Relaxed structures from a DFT study of interstitial Fe in SiC (P63mc)

They can include metastable forms and reference structures, such as a clean host or a free molecule. Learned potentials proposed many of the starting structures, and made any amorphous part.

A periodic cell (C200FeSi200, charge +1, net moment 3 μB), relaxed in DD-r2SCAN (15.1% exact exchange):
401
Lattice="15.3472 0 0 -7.6736 13.2911 0 0 0 20.0951" pbc="T T T"
C 9.208 5.243 1.85
C -3.006 10.67 1.85
C 6.074 10.67 1.85
C 3.073 0.004 1.884
C 6.146 0.007 1.879
C 9.208 0 1.88
C 12.269 0.007 1.879
C 15.343 0.004 1.884
C 7.671 2.648 1.879
C 10.744 2.648 1.879
C -1.536 2.658 1.883
C 1.534 2.659 1.884
C 4.604 2.658 1.883
C 0 5.317 1.884
C 3.068 5.317 1.884
C 6.137 5.312 1.884
C 12.278 5.312 1.884
C -4.589 7.966 1.875
C -1.53 7.977 1.884
C 1.534 7.976 1.883
C 4.599 7.977 1.884
C 7.657 7.966 1.875
C 0.01 10.637 1.879
C 3.059 10.637 1.879
C -6.139 10.652 1.875
Si 9.208 6.95 2.432
Si -4.485 9.817 2.433
Si 7.553 9.817 2.432
Si -0.001 1.778 2.513
Si 3.069 1.778 2.513
Si 6.139 1.772 2.511
Si 9.208 1.768 2.512
Si 12.277 1.772 2.511
Si -1.531 4.428 2.513
Si 1.534 4.431 2.513
Si 4.599 4.428 2.513
Si 7.657 4.404 2.512
Si 10.758 4.404 2.512
Si -3.055 7.081 2.513
Si 0.004 7.087 2.513
Si 3.064 7.087 2.513
Si 6.124 7.081 2.513
Si -1.504 9.747 2.512
Si 1.534 9.748 2.511
Si 4.573 9.747 2.512
Si -6.139 12.422 2.513
Si -3.055 12.432 2.512
Si 0.004 12.408 2.511
Si 3.065 12.408 2.511
Si 6.123 12.432 2.512
Fe 9.208 8.861 3.423
C -0.001 1.776 4.403
C 3.07 1.776 4.403
C 6.138 1.773 4.402
C 9.208 1.771 4.402
C 12.277 1.773 4.402
C -1.533 4.428 4.403
C 1.534 4.431 4.403
C 4.601 4.428 4.403
C 7.672 4.423 4.401
C 10.744 4.423 4.401
C 9.208 7.046 4.439
C -3.054 7.08 4.404
C 0.003 7.088 4.403
C 3.066 7.088 4.403
C 6.122 7.08 4.403
C -1.528 9.75 4.401
C 1.534 9.747 4.402
C 4.597 9.75 4.401
C -4.568 9.769 4.439
C 7.636 9.769 4.439
C -6.139 12.424 4.403
C -3.064 12.41 4.401
C 0.001 12.406 4.402
C 3.067 12.406 4.402
C 6.133 12.41 4.401
Si 3.077 0.011 5.028
Si 6.144 0.004 5.027
Si 9.208 0 5.026
Si 12.271 0.004 5.027
Si 15.339 0.011 5.028
Si -1.536 2.658 5.026
Si 1.534 2.661 5.026
Si 4.604 2.658 5.026
Si 7.673 2.652 5.027
Si 10.743 2.652 5.027
Si 0.001 5.316 5.026
Si 3.067 5.316 5.026
Si 6.133 5.305 5.028
Si 9.208 5.289 5.039
Si 12.282 5.305 5.028
Si -1.522 7.976 5.028
Si 1.534 7.975 5.026
Si 4.591 7.976 5.028
Si -3.046 10.647 5.039
Si 0.006 10.636 5.027
Si 3.063 10.636 5.027
Si 6.115 10.647 5.039
Si -4.55 7.943 5.076
Si 7.618 7.943 5.076
Si -6.139 10.697 5.076
C -0.002 0.001 6.91
C 3.071 0.002 6.91
C 6.14 0.001 6.91
C 9.208 0 6.909
C 12.276 0.001 6.91
C -1.535 2.658 6.909
C 1.534 2.659 6.908
C 4.604 2.659 6.909
C 7.673 2.657 6.91
C 10.743 2.657 6.91
C -3.07 5.315 6.91
C 0 5.317 6.908
C 3.069 5.317 6.908
C 6.138 5.315 6.91
C 9.208 5.311 6.917
C -4.599 7.972 6.932
C -1.533 7.976 6.91
C 1.534 7.975 6.909
C 4.602 7.976 6.91
C 7.667 7.972 6.932
C -6.139 10.64 6.932
C -3.064 10.636 6.917
C 0.001 10.634 6.91
C 3.068 10.634 6.91
C 6.133 10.636 6.917
Si 1.534 0.888 7.54
Si 4.606 0.888 7.54
Si 7.674 0.886 7.54
Si 10.742 0.886 7.54
Si 13.81 0.888 7.54
Si 0 3.545 7.539
Si 3.069 3.545 7.539
Si 6.138 3.542 7.54
Si 9.208 3.538 7.544
Si 12.278 3.542 7.54
Si -1.534 6.202 7.54
Si 1.534 6.203 7.539
Si 4.602 6.202 7.54
Si 0.002 8.862 7.54
Si 3.066 8.862 7.54
Si 9.208 8.861 7.55
Si -1.529 11.523 7.544
Si 1.534 11.52 7.54
Si 4.598 11.523 7.544
Si 7.671 6.192 7.551
Si 10.744 6.192 7.551
Si -3.06 8.865 7.551
Si 6.128 8.865 7.551
Si -4.596 11.526 7.551
Si 7.665 11.526 7.551
C 1.534 0.886 9.428
C 4.604 0.887 9.428
C 7.673 0.886 9.428
C 10.742 0.886 9.428
C 13.811 0.887 9.428
C -0.001 3.545 9.427
C 3.069 3.545 9.427
C 6.138 3.544 9.428
C 9.208 3.543 9.431
C 12.277 3.544 9.428
C -1.535 6.203 9.428
C 1.534 6.203 9.427
C 4.604 6.203 9.428
C 7.673 6.2 9.434
C 10.742 6.2 9.434
C -3.068 8.862 9.434
C 0 8.861 9.428
C 3.068 8.861 9.428
C 6.136 8.862 9.434
C 9.208 8.861 9.432
C -4.603 11.521 9.434
C -1.534 11.52 9.431
C 1.534 11.52 9.428
C 4.602 11.52 9.431
C 7.671 11.521 9.434
Si 9.208 0 10.05
Si -1.535 2.659 10.05
Si 1.534 2.659 10.049
Si 4.603 2.659 10.05
Si 0 5.316 10.049
Si 3.068 5.316 10.049
Si 1.534 7.974 10.05
Si -0.001 0.003 10.052
Si 3.07 0.003 10.052
Si 6.139 0.001 10.051
Si 12.277 0.001 10.051
Si 7.673 2.658 10.051
Si 10.743 2.658 10.051
Si -3.068 5.315 10.052
Si 6.137 5.315 10.052
Si 9.208 5.314 10.054
Si -4.603 7.974 10.053
Si -1.533 7.974 10.052
Si 4.601 7.974 10.052
Si 7.672 7.974 10.053
Si -6.139 10.635 10.053
Si -3.067 10.635 10.054
Si 0.001 10.633 10.051
Si 3.068 10.633 10.051
Si 6.136 10.635 10.054
C 0 0.001 11.934
C 3.069 0.001 11.934
C 6.138 0.001 11.933
C 9.208 0 11.932
C 12.277 0.001 11.933
C -1.535 2.659 11.932
C 1.534 2.659 11.932
C 4.603 2.659 11.932
C 7.673 2.659 11.933
C 10.743 2.659 11.933
C -3.069 5.316 11.934
C 0 5.317 11.932
C 3.069 5.317 11.932
C 6.138 5.316 11.934
C 9.208 5.316 11.935
C -4.604 7.975 11.934
C -1.534 7.975 11.934
C 1.534 7.974 11.932
C 4.603 7.975 11.934
C 7.673 7.975 11.934
C -6.139 10.634 11.934
C -3.069 10.634 11.935
C 0 10.633 11.933
C 3.069 10.633 11.933
C 6.138 10.634 11.935
Si 0 1.774 12.561
Si 3.069 1.774 12.561
Si 6.138 1.773 12.56
Si 9.208 1.772 12.56
Si 12.278 1.773 12.56
Si -1.534 4.431 12.561
Si 1.534 4.431 12.56
Si 4.603 4.43 12.561
Si 7.672 4.43 12.561
Si 10.743 4.43 12.561
Si -3.069 7.088 12.561
Si 0 7.088 12.561
Si 3.068 7.088 12.561
Si 6.137 7.088 12.561
Si 9.208 7.088 12.561
Si -4.604 9.747 12.561
Si -1.534 9.747 12.561
Si 1.534 9.746 12.56
Si 4.603 9.747 12.561
Si 7.673 9.747 12.561
Si -6.139 12.407 12.561
Si -3.07 12.406 12.561
Si 0 12.406 12.56
Si 3.069 12.405 12.56
Si 6.138 12.406 12.561
C 6.137 1.773 14.448
C 9.208 1.773 14.449
C 12.278 1.773 14.448
C 7.672 4.431 14.45
C 10.743 4.431 14.45
C -1.535 9.747 14.45
C 1.534 9.746 14.448
C 4.603 9.747 14.45
C -3.07 12.406 14.45
C -0.001 12.405 14.449
C 3.069 12.405 14.449
C 6.139 12.406 14.45
C 0 1.773 14.45
C 3.069 1.773 14.45
C -1.535 4.431 14.45
C 1.534 4.431 14.451
C 4.603 4.431 14.45
C -3.07 7.089 14.451
C 0 7.088 14.45
C 3.068 7.088 14.45
C 6.138 7.089 14.451
C 9.208 7.089 14.451
C -4.605 9.747 14.451
C 7.673 9.747 14.451
C -6.139 12.406 14.451
Si -0.001 0.002 15.069
Si 3.069 0.002 15.069
Si 6.138 0.002 15.067
Si 9.208 0 15.067
Si 12.277 0.002 15.067
Si -1.535 2.659 15.069
Si 1.534 2.659 15.07
Si 4.603 2.659 15.069
Si 7.672 2.658 15.067
Si 10.743 2.658 15.067
Si -3.069 5.316 15.069
Si 0 5.317 15.07
Si 3.068 5.317 15.07
Si 6.137 5.316 15.069
Si 9.208 5.316 15.067
Si -4.604 7.975 15.068
Si -1.534 7.975 15.069
Si 1.534 7.975 15.069
Si 4.603 7.975 15.069
Si 7.673 7.975 15.068
Si -6.139 10.634 15.068
Si -3.069 10.634 15.067
Si 0.001 10.633 15.067
Si 3.068 10.633 15.067
Si 6.138 10.634 15.068
C -0.001 0.002 16.954
C 3.069 0.002 16.954
C 6.139 0.002 16.95
C 9.208 0 16.951
C 12.277 0.002 16.95
C -1.535 2.659 16.954
C 1.534 2.659 16.955
C 4.603 2.659 16.954
C 7.672 2.658 16.95
C 10.744 2.658 16.95
C -3.069 5.316 16.954
C 0 5.317 16.955
C 3.069 5.317 16.955
C 6.137 5.316 16.954
C 9.208 5.315 16.953
C -4.604 7.975 16.954
C -1.534 7.974 16.954
C 1.534 7.975 16.954
C 4.603 7.974 16.954
C 7.673 7.975 16.954
C -6.139 10.634 16.954
C -3.068 10.634 16.953
C 0.001 10.633 16.95
C 3.067 10.632 16.95
C 6.137 10.634 16.953
Si 1.534 0.888 17.581
Si 4.604 0.887 17.579
Si 7.674 0.886 17.577
Si 10.742 0.886 17.577
Si 13.811 0.887 17.579
Si 0 3.545 17.582
Si 3.069 3.545 17.582
Si 6.138 3.544 17.579
Si 9.208 3.539 17.571
Si 12.278 3.544 17.579
Si -1.534 6.202 17.581
Si 1.534 6.203 17.582
Si 4.603 6.202 17.581
Si 7.672 6.201 17.575
Si 10.744 6.201 17.575
Si -3.067 8.861 17.575
Si 0 8.861 17.579
Si 3.068 8.861 17.579
Si 6.136 8.861 17.575
Si 9.208 8.861 17.576
Si -4.604 11.522 17.575
Si -1.53 11.522 17.571
Si 1.534 11.52 17.577
Si 4.598 11.522 17.571
Si 7.672 11.522 17.575
C 1.534 0.886 19.474
C 4.605 0.887 19.472
C 7.674 0.886 19.468
C 10.741 0.886 19.468
C 13.811 0.887 19.472
C -0.001 3.545 19.474
C 3.069 3.545 19.474
C 6.139 3.544 19.472
C 9.208 3.532 19.46
C 12.277 3.544 19.472
C -1.535 6.203 19.474
C 1.534 6.203 19.474
C 4.604 6.203 19.474
C 7.673 6.199 19.469
C 10.742 6.199 19.469
C -3.067 8.863 19.469
C 0 8.862 19.472
C 3.068 8.862 19.472
C 6.135 8.863 19.469
C 9.208 8.861 19.471
C -4.601 11.521 19.469
C -1.524 11.526 19.46
C 1.534 11.521 19.468
C 4.593 11.526 19.46
C 7.67 11.521 19.469
Si -0.002 0.004 20.091
Si 3.07 0.004 20.091
Si 6.142 0.004 20.087
Si 9.208 0 20.089
Si 12.274 0.004 20.087
Si -1.535 2.659 20.092
Si 1.534 2.66 20.093
Si 4.603 2.659 20.092
Si 7.671 2.654 20.087
Si 10.744 2.654 20.087
Si -3.067 5.314 20.091
Si 0 5.316 20.093
Si 3.068 5.316 20.093
Si 6.136 5.314 20.091
Si 9.208 5.296 20.059
Si -4.602 7.973 20.076
Si -1.531 7.975 20.091
Si 1.534 7.975 20.092
Si 4.6 7.974 20.091
Si 7.67 7.973 20.076
Si -6.139 10.637 20.076
Si -3.052 10.644 20.059
Si 0.004 10.634 20.087
Si 3.064 10.634 20.087
Si 6.12 10.644 20.059

A periodic cell (C200FeSi200, net moment 2 μB), relaxed in DD-r2SCAN (15.1% exact exchange):
401
Lattice="15.3472 0 0 -7.6736 13.2911 0 0 0 20.0951" pbc="T T T"
Si 0 0 0
Si 3.069 0 0
Si 6.138 0 -0.001
Si 9.208 0 -0.001
Si 12.277 0 -0.001
Si -1.535 2.659 -0.001
Si 1.534 2.659 0
Si 4.603 2.659 -0.001
Si -3.069 5.317 -0.001
Si 0 5.317 0
Si 3.068 5.317 0
Si 6.138 5.317 -0.001
Si -4.604 7.976 -0.001
Si -1.534 7.975 0
Si 1.534 7.975 0
Si 4.603 7.975 0
Si 7.673 7.976 -0.001
Si -6.139 10.634 0
Si -3.07 10.633 0
Si 0 10.632 0
Si 3.069 10.632 0
Si 6.138 10.633 0
C 0 0 1.883
C 3.069 0 1.883
C 6.138 0 1.882
C 9.208 0 1.882
C 12.278 0 1.882
C -1.534 2.659 1.882
C 1.534 2.659 1.884
C 4.603 2.659 1.882
C 7.673 2.658 1.881
C 10.743 2.658 1.881
C -3.069 5.317 1.882
C 0 5.317 1.884
C 3.068 5.317 1.884
C 6.138 5.317 1.882
C 9.208 5.317 1.881
C -4.604 7.976 1.882
C -1.535 7.975 1.884
C 1.534 7.975 1.884
C 4.603 7.975 1.884
C 7.673 7.976 1.882
C -6.139 10.634 1.883
C -3.07 10.633 1.884
C 0 10.633 1.884
C 3.069 10.633 1.884
C 6.138 10.633 1.884
Si 0 1.772 2.51
Si 3.068 1.772 2.51
Si 6.137 1.772 2.508
Si 9.208 1.772 2.508
Si 12.279 1.772 2.508
Si -1.535 4.431 2.51
Si 1.534 4.431 2.512
Si 4.603 4.431 2.51
Si 7.673 4.431 2.508
Si 10.743 4.431 2.508
Si -3.07 7.09 2.51
Si 0 7.089 2.512
Si 3.069 7.089 2.512
Si 6.138 7.09 2.51
Si 9.208 7.091 2.508
Si -4.605 9.748 2.51
Si -1.535 9.747 2.512
Si 1.534 9.747 2.512
Si 4.604 9.747 2.512
Si 7.673 9.748 2.51
Si -6.139 12.405 2.511
Si -3.071 12.405 2.51
Si -0.001 12.405 2.51
Si 3.069 12.405 2.51
Si 6.139 12.405 2.51
C 0.001 1.772 4.4
C 3.068 1.772 4.4
C 6.135 1.771 4.396
C 9.208 1.772 4.397
C 12.28 1.771 4.396
C -1.534 4.43 4.4
C 1.534 4.43 4.402
C 4.603 4.43 4.4
C 7.672 4.431 4.397
C 10.743 4.431 4.397
C -3.07 7.09 4.4
C 0 7.089 4.402
C 3.069 7.089 4.402
C 6.138 7.09 4.4
C 9.208 7.093 4.396
C -4.605 9.749 4.4
C -1.536 9.747 4.402
C 1.534 9.747 4.402
C 4.604 9.747 4.402
C 7.673 9.749 4.4
C -6.139 12.405 4.401
C -3.071 12.405 4.4
C -0.001 12.405 4.4
C 3.07 12.405 4.4
C 6.14 12.405 4.4
Si 0 0 5.022
Si 3.068 0 5.022
Si 6.136 -0.001 5.018
Si 9.208 -0.001 5.017
Si 12.28 -0.001 5.018
Si -1.533 2.657 5.018
Si 1.534 2.658 5.021
Si 4.601 2.657 5.018
Si 7.669 2.656 5.012
Si 10.746 2.656 5.012
Si -3.069 5.318 5.017
Si 0 5.317 5.022
Si 3.069 5.317 5.022
Si 6.137 5.318 5.017
Si 9.208 5.321 5.012
Si -4.605 7.978 5.018
Si -1.535 7.975 5.022
Si 1.534 7.975 5.023
Si 4.604 7.975 5.022
Si 7.673 7.978 5.018
Si -6.139 10.634 5.022
Si -3.071 10.634 5.021
Si -0.001 10.633 5.022
Si 3.069 10.633 5.022
Si 6.139 10.634 5.021
C 0 0 6.906
C 3.068 0 6.906
C -1.531 2.657 6.901
C 1.534 2.657 6.905
C 4.6 2.657 6.901
C 7.667 2.655 6.893
C 10.749 2.655 6.893
C -3.068 5.318 6.9
C 0 5.317 6.906
C 3.068 5.317 6.906
C 6.136 5.318 6.9
C 9.208 5.324 6.893
C -4.604 7.979 6.901
C -1.535 7.976 6.906
C 1.534 7.975 6.907
C 4.604 7.976 6.906
C 7.673 7.979 6.901
C -6.139 10.634 6.906
C -3.071 10.634 6.905
C -0.001 10.633 6.906
C 3.069 10.633 6.906
C 6.139 10.634 6.905
C -1.539 13.289 6.901
C 1.534 13.289 6.9
C 4.607 13.289 6.901
Si 1.534 0.886 7.536
Si 4.602 0.886 7.534
Si 7.67 0.88 7.522
Si 10.745 0.88 7.522
Si 13.814 0.885 7.534
Si 0.002 3.544 7.534
Si 3.067 3.544 7.534
Si 6.131 3.546 7.522
Si 9.208 3.545 7.493
Si 12.285 3.546 7.522
Si -1.534 6.204 7.534
Si 1.534 6.203 7.535
Si 4.602 6.204 7.534
Si 7.668 6.209 7.522
Si 10.747 6.209 7.522
Si -3.069 8.863 7.534
Si 0 8.861 7.535
Si 3.069 8.861 7.535
Si 6.138 8.863 7.534
Si 9.208 8.863 7.534
Si -4.605 11.52 7.536
Si -1.537 11.518 7.534
Si 1.534 11.518 7.534
Si 4.605 11.518 7.534
Si 7.673 11.52 7.536
C 9.208 3.544 9.328
C 1.534 0.886 9.427
C 4.6 0.884 9.426
C 7.659 0.855 9.411
C 10.757 0.855 9.41
C 13.816 0.884 9.426
C 0.007 3.545 9.425
C 3.061 3.545 9.425
C 6.104 3.548 9.411
C 12.312 3.548 9.41
C -1.534 6.203 9.425
C 1.534 6.204 9.425
C 4.603 6.203 9.425
C 7.653 6.231 9.41
C 10.763 6.231 9.411
C -3.065 8.868 9.425
C 0 8.861 9.425
C 3.068 8.861 9.425
C 6.134 8.868 9.425
C 9.208 8.866 9.426
C -4.605 11.519 9.427
C -1.539 11.512 9.425
C 1.534 11.518 9.425
C 4.607 11.512 9.425
C 7.673 11.519 9.427
Si 0.002 -0.001 10.05
Si 3.066 -0.001 10.05
Si 9.208 -0.001 10.045
Si 7.56 2.593 10.027
Si 10.855 2.593 10.026
Si 1.534 2.658 10.049
Si -3.069 5.318 10.046
Si 0.001 5.317 10.047
Si 3.067 5.317 10.047
Si 6.137 5.318 10.046
Si 9.208 5.447 10.026
Si -1.534 7.976 10.047
Si 1.534 7.975 10.047
Si 4.602 7.976 10.047
Si -6.139 10.636 10.05
Si -3.07 10.633 10.049
Si -0.001 10.632 10.047
Si 3.069 10.632 10.047
Si 6.139 10.633 10.049
Si -1.514 2.655 10.052
Si 4.583 2.655 10.052
Si -4.597 7.995 10.052
Si 7.666 7.995 10.052
Si -1.549 13.275 10.052
Si 4.617 13.275 10.052
Fe 9.208 3.545 11.176
C 0.002 -0.001 11.934
C 3.066 -0.001 11.934
C -1.519 2.654 11.935
C 1.534 2.658 11.932
C 4.587 2.654 11.935
C -3.056 5.325 11.927
C 0.002 5.317 11.931
C 3.066 5.317 11.931
C 6.125 5.325 11.927
C -4.6 7.992 11.935
C -1.533 7.977 11.931
C 1.534 7.975 11.931
C 4.602 7.977 11.931
C 7.669 7.992 11.935
C -6.139 10.636 11.934
C -3.07 10.633 11.932
C -0.001 10.631 11.931
C 3.07 10.631 11.931
C 6.139 10.633 11.932
C -1.547 13.28 11.935
C 1.534 13.276 11.927
C 4.616 13.28 11.935
C 7.583 2.607 11.977
C 10.832 2.607 11.977
C 9.208 5.421 11.977
Si 9.208 1.725 12.595
Si 0.007 1.771 12.564
Si 3.061 1.771 12.564
Si 6.109 1.756 12.58
Si 12.306 1.756 12.58
Si -1.527 4.427 12.561
Si 1.534 4.43 12.56
Si 4.596 4.427 12.561
Si 7.632 4.455 12.594
Si 10.784 4.455 12.595
Si -3.069 7.098 12.561
Si 0 7.089 12.56
Si 3.069 7.089 12.56
Si 6.138 7.098 12.561
Si 9.208 7.123 12.58
Si -1.536 9.747 12.56
Si 1.534 9.747 12.56
Si 4.604 9.747 12.56
Si -4.602 9.755 12.564
Si 7.671 9.755 12.564
Si -6.139 12.405 12.563
Si -3.075 12.399 12.564
Si -0.008 12.401 12.561
Si 3.076 12.401 12.561
Si 6.144 12.399 12.564
C 0.003 1.771 14.454
C 3.065 1.771 14.454
C 6.122 1.763 14.466
C 9.208 1.769 14.465
C 12.293 1.763 14.466
C -1.535 4.429 14.452
C 1.534 4.43 14.451
C 4.603 4.429 14.452
C 7.67 4.432 14.465
C 10.745 4.432 14.465
C -3.071 7.09 14.452
C -0.001 7.089 14.45
C 3.069 7.089 14.45
C 6.139 7.09 14.452
C 9.208 7.108 14.466
C -1.536 9.747 14.451
C 1.534 9.747 14.45
C 4.604 9.747 14.451
C -4.604 9.751 14.454
C 7.672 9.751 14.454
C -6.139 12.405 14.453
C -3.073 12.403 14.454
C -0.002 12.406 14.452
C 3.071 12.406 14.452
C 6.141 12.403 14.454
Si 0.001 0 15.074
Si 3.068 0 15.074
Si -1.529 2.656 15.079
Si 1.534 2.658 15.074
Si 4.597 2.656 15.079
Si 7.664 2.654 15.071
Si 10.751 2.654 15.071
Si -3.065 5.32 15.079
Si 0 5.317 15.072
Si 3.068 5.317 15.072
Si 6.134 5.32 15.079
Si 9.208 5.327 15.071
Si -4.603 7.982 15.079
Si -1.535 7.976 15.072
Si 1.534 7.975 15.071
Si 4.603 7.976 15.072
Si 7.672 7.982 15.079
Si -6.139 10.635 15.074
Si -3.07 10.633 15.074
Si -0.001 10.633 15.072
Si 3.069 10.633 15.072
Si 6.139 10.633 15.074
Si -1.54 13.287 15.079
Si 1.534 13.286 15.079
Si 4.609 13.287 15.079
C 0 0 16.958
C 3.069 0 16.958
C -1.532 2.66 16.961
C 1.534 2.659 16.958
C 4.601 2.66 16.961
C 7.671 2.658 16.956
C 10.744 2.658 16.956
C -3.068 5.318 16.96
C 0 5.317 16.956
C 3.068 5.317 16.956
C 6.136 5.318 16.96
C 9.208 5.319 16.956
C -4.602 7.977 16.961
C -1.535 7.975 16.956
C 1.534 7.975 16.955
C 4.603 7.975 16.956
C 7.671 7.977 16.961
C -6.139 10.634 16.958
C -3.069 10.633 16.958
C 0 10.633 16.956
C 3.069 10.633 16.956
C 6.138 10.633 16.958
C -1.536 13.288 16.961
C 1.534 13.289 16.96
C 4.604 13.288 16.961
Si 1.534 0.887 17.585
Si 4.603 0.886 17.586
Si 7.672 0.886 17.585
Si 10.743 0.886 17.585
Si 13.813 0.886 17.586
Si 0.001 3.546 17.587
Si 3.068 3.546 17.587
Si 6.137 3.545 17.585
Si 9.208 3.545 17.581
Si 12.278 3.545 17.585
Si -1.534 6.204 17.586
Si 1.534 6.203 17.584
Si 4.602 6.204 17.586
Si 7.673 6.204 17.585
Si 10.743 6.204 17.585
Si -3.068 8.862 17.587
Si 0 8.861 17.584
Si 3.068 8.861 17.584
Si 6.137 8.862 17.587
Si 9.208 8.862 17.586
Si -4.604 11.519 17.585
Si -1.535 11.518 17.587
Si 1.534 11.518 17.586
Si 4.603 11.518 17.587
Si 7.673 11.519 17.585
C 1.534 0.887 19.475
C 4.603 0.886 19.475
C 7.673 0.886 19.475
C 10.743 0.886 19.475
C 13.812 0.886 19.475
C 0 3.546 19.476
C 3.068 3.546 19.476
C 6.138 3.545 19.475
C 9.208 3.545 19.472
C 12.278 3.545 19.475
C -1.534 6.203 19.475
C 1.534 6.203 19.474
C 4.603 6.203 19.475
C 7.673 6.203 19.475
C 10.743 6.203 19.475
C -3.069 8.861 19.476
C 0 8.861 19.474
C 3.068 8.861 19.474
C 6.137 8.861 19.476
C 9.208 8.861 19.475
C -4.604 11.519 19.475
C -1.535 11.518 19.476
C 1.534 11.518 19.475
C 4.603 11.518 19.476
C 7.673 11.519 19.475
Si 7.673 2.659 20.093
Si 10.742 2.659 20.093
Si 9.208 5.317 20.093
